Relaxed point defects in LaRhZnSi2 (I-4m2)

Each is one defect in a periodic cell, named by the atoms that it adds and removes. Nearby atoms may have rearranged, and its site needn't be the most stable one. Unless it was free, the lattice is the bulk crystal's, which may come from another functional.

One La vacancy (La9Rh10Si20Zn10), relaxed in r2SCAN:
49
Lattice="-8.3173 4.1586 0 -6.238 -6.238 -5.1551 -10.3966 -6.238 5.1551" pbc="T T T"
Si -12.496 -4.155 -3.924
Si -8.309 -4.158 -3.91
Rh -10.326 -8.315 -2.596
Zn -16.643 -6.259 -2.574
Zn -12.453 -6.238 -2.587
Zn -8.255 -6.248 -2.605
Rh -6.257 -4.215 -2.601
Rh -14.544 -4.131 -2.593
Rh -10.404 -4.145 -2.597
Zn -12.542 -2.082 -2.594
Zn -8.351 -2.055 -2.583
Rh -10.413 0.041 -2.576
Si -14.542 -6.228 -1.263
Si -10.375 -6.233 -1.265
Si -6.239 -2.096 -1.281
Si -14.554 -10.413 -1.226
Si -18.723 -6.249 -1.246
Si -14.565 -2.081 -1.177
Si -10.422 -2.065 -1.248
Si -10.388 2.1 -1.231
La -20.811 -8.314 -0.016
La -16.633 -8.32 0.026
La -12.477 -8.321 -0.027
La -16.635 -4.168 0.004
La -12.476 -4.155 -0.005
La -8.321 -4.15 -0.01
La -12.479 -0.003 0.016
La -8.311 0.001 0.003
La -4.157 -0.003 -0.009
Si -14.573 -10.408 1.246
Si -18.725 -6.22 1.231
Si -10.395 -6.229 1.179
Si -10.399 -2.093 1.229
Si -6.233 -2.076 1.232
Si -10.353 2.071 1.231
Si -14.52 -6.244 1.276
Si -14.583 -2.072 1.304
Zn -14.532 -8.339 2.582
Rh -16.644 -6.193 2.578
Rh -12.399 -6.236 2.612
Zn -14.549 -4.17 2.588
Zn -10.397 -4.198 2.596
Zn -18.711 -4.103 2.592
Rh -16.709 -2.063 2.612
Rh -12.464 -2.148 2.593
Rh -8.343 -2.11 2.589
Zn -14.563 0.034 2.581
Si -12.475 -4.19 3.94
Si -16.632 -4.131 3.924

One Rh vacancy (La10Rh9Si20Zn10), relaxed in r2SCAN:
49
Lattice="-8.3173 4.1586 0 -6.238 -6.238 -5.1551 -10.3966 -6.238 5.1551" pbc="T T T"
La -6.238 -6.201 -5.082
Si -12.486 -4.165 -3.915
Si -8.423 -4.161 -3.945
Rh -10.399 -8.312 -2.596
Zn -16.651 -6.268 -2.574
Zn -8.326 -6.251 -2.578
Zn -12.49 -6.229 -2.564
Rh -14.572 -4.209 -2.596
Rh -10.442 -4.135 -2.557
Zn -12.468 -2.083 -2.577
Zn -8.323 -2.069 -2.583
Rh -10.343 -0.011 -2.555
Si -14.534 -10.394 -1.231
Si -14.567 -6.272 -1.232
Si -18.714 -6.247 -1.238
Si -10.409 -6.238 -1.245
Si -14.551 -2.189 -1.214
Si -10.395 -2.081 -1.23
Si -6.234 -1.969 -1.216
Si -10.381 2.088 -1.222
La -8.276 -4.161 -0.068
La -12.514 -0.003 -0.064
La -20.789 -8.317 -0.017
La -12.462 -8.308 -0.009
La -16.639 -4.168 -0.004
La -12.476 -4.173 0.005
La -8.321 0.007 0.005
La -4.166 0.007 -0.004
La -16.631 -8.35 0.069
Si -14.44 -10.393 1.211
Si -18.706 -6.218 1.237
Si -14.543 -6.228 1.243
Si -10.383 -6.23 1.227
Si -14.551 -2.086 1.237
Si -10.394 -2.087 1.223
Si -6.242 -2.066 1.231
Si -10.413 2.053 1.238
Zn -14.54 0.009 2.547
Zn -14.534 -8.312 2.581
Rh -12.458 -6.25 2.594
Rh -16.641 -6.19 2.556
Zn -14.568 -4.164 2.579
Zn -10.38 -4.159 2.582
Zn -18.71 -4.133 2.593
Rh -12.468 -2.101 2.577
Rh -8.319 -2.11 2.574
Rh -16.634 -2.042 2.573
Si -12.478 -4.163 3.915
Si -16.639 -4.123 3.925

One Zn vacancy (La10Rh10Si20Zn9), relaxed in r2SCAN:
49
Lattice="-8.3173 4.1586 0 -6.238 -6.238 -5.1551 -10.3966 -6.238 5.1551" pbc="T T T"
Si -8.315 -4.161 -3.918
Si -12.464 -4.146 -3.913
Rh -10.34 -8.284 -2.57
Zn -16.64 -6.234 -2.558
Zn -12.476 -6.23 -2.596
Zn -8.296 -6.227 -2.558
Rh -6.238 -4.164 -2.57
Rh -14.537 -4.13 -2.565
Rh -10.385 -4.13 -2.578
Zn -8.315 -2.077 -2.582
Zn -12.479 -2.044 -2.579
Rh -10.399 0.006 -2.585
Si -14.457 -10.393 -1.385
Si -18.817 -6.244 -1.37
Si -14.555 -6.207 -1.227
Si -10.395 -6.202 -1.239
Si -14.547 -2.057 -1.184
Si -10.397 -2.062 -1.239
Si -6.237 -2.096 -1.207
Si -10.399 2.063 -1.228
La -20.798 -8.304 -0.076
La -12.481 -8.341 -0.085
La -16.638 -8.322 -0.014
La -16.638 -4.159 0.006
La -12.482 -4.152 0
La -8.308 -0.005 0.006
La -4.166 -0.008 0.011
La -8.297 -4.153 0.067
La -12.499 0.003 0.069
Si -14.547 -10.395 1.185
Si -14.552 -6.254 1.24
Si -18.726 -6.248 1.193
Si -10.433 -6.24 1.221
Si -10.397 -2.076 1.225
Si -10.362 2.086 1.238
Si -6.228 -2.187 1.396
Si -14.56 -1.978 1.388
Zn -14.555 -8.351 2.577
Rh -16.634 -6.261 2.576
Rh -12.487 -6.27 2.575
Zn -18.737 -4.175 2.555
Zn -14.556 -4.167 2.56
Zn -10.402 -4.162 2.587
Rh -16.694 -2.107 2.569
Rh -12.444 -2.13 2.584
Rh -8.348 -2.027 2.579
Si -16.643 -4.18 3.91
Si -12.482 -4.196 3.923
La -18.709 -2.08 5.145

One Si vacancy (La10Rh10Si19Zn10), relaxed in r2SCAN:
49
Lattice="-8.3173 4.1586 0 -6.238 -6.238 -5.1551 -10.3966 -6.238 5.1551" pbc="T T T"
La -6.258 -6.241 -5.144
Si -8.357 -4.183 -3.877
Si -12.462 -4.136 -3.89
Rh -10.438 -8.33 -2.574
Zn -16.639 -6.268 -2.57
Rh -14.579 -4.286 -2.642
Rh -10.416 -4.157 -2.558
Rh -6.248 -4.095 -2.607
Zn -8.365 -2.072 -2.561
Rh -10.321 0.036 -2.558
Zn -8.054 -6.261 -2.542
Zn -12.457 -6.23 -2.55
Zn -12.819 -2.104 -2.52
Si -10.314 -6.244 -1.283
Si -10.508 -2.07 -1.286
Si -14.563 -10.394 -1.183
Si -14.551 -6.282 -1.219
Si -18.696 -6.229 -1.211
Si -6.265 -2.049 -1.227
Si -10.42 2.082 -1.213
La -20.789 -8.319 0.009
La -12.468 -8.318 0.036
La -8.262 -4.188 -0.02
La -16.553 -4.13 -0.003
La -12.542 -4.147 0.003
La -12.559 -0.03 -0.008
La -8.342 0.005 0.034
La -4.171 -0.006 0.046
La -16.629 -8.342 0.086
Si -18.686 -6.221 1.244
Si -10.395 -6.226 1.205
Si -10.394 -2.1 1.189
Si -14.504 -10.439 1.302
Si -14.544 -6.262 1.258
Si -6.275 -2.068 1.25
Si -10.453 2.073 1.259
Si -14.543 -2.083 1.553
Zn -14.565 -8.333 2.61
Rh -16.639 -6.217 2.589
Rh -12.435 -6.243 2.584
Zn -14.554 -4.265 2.648
Zn -10.394 -4.155 2.577
Zn -18.715 -4.137 2.59
Rh -16.705 -2.065 2.629
Rh -12.377 -2.093 2.632
Rh -8.369 -2.105 2.586
Zn -14.57 0.095 2.65
Si -16.64 -4.157 3.949
Si -12.475 -4.174 3.95
